Relaxed crystal structures

SrLa2Hg6 (P6/mmm), relaxed in r2SCAN:
{"group": "P6/mmm", "cell": {"a": 8.677, "c": 3.735}, "sites": [["Sr", "1a", 0, 0, 0], ["La", "2c", "1/3", "2/3", 0], ["Hg", "6k", 0.3332, 0, 0.5]]}

La2AgHg3 (P6/mmm), relaxed in r2SCAN:
{"group": "P6/mmm", "cell": {"a": 9.944, "c": 3.638}, "sites": [["La", "1a", 0, 0, 0], ["La", "3f", 0.5, 0, 0], ["Ag", "2d", "1/3", "2/3", 0.5], ["Hg", "6m", 0.1691, 0.3382, 0.5]]}

La2Hg3Cd (P6/mmm), relaxed in r2SCAN:
{"group": "P6/mmm", "cell": {"a": 10.029, "c": 3.672}, "sites": [["La", "1a", 0, 0, 0], ["La", "3f", 0.5, 0, 0], ["Cd", "2d", "1/3", "2/3", 0.5], ["Hg", "6m", 0.1679, 0.3358, 0.5]]}

LaHgCd (P6/mmm), relaxed in r2SCAN:
{"group": "P6/mmm", "cell": {"a": 5.044, "c": 7.285}, "sites": [["La", "2e", 0, 0, 0.2429], ["Hg", "2c", "1/3", "2/3", 0], ["Cd", "2d", "1/3", "2/3", 0.5]]}
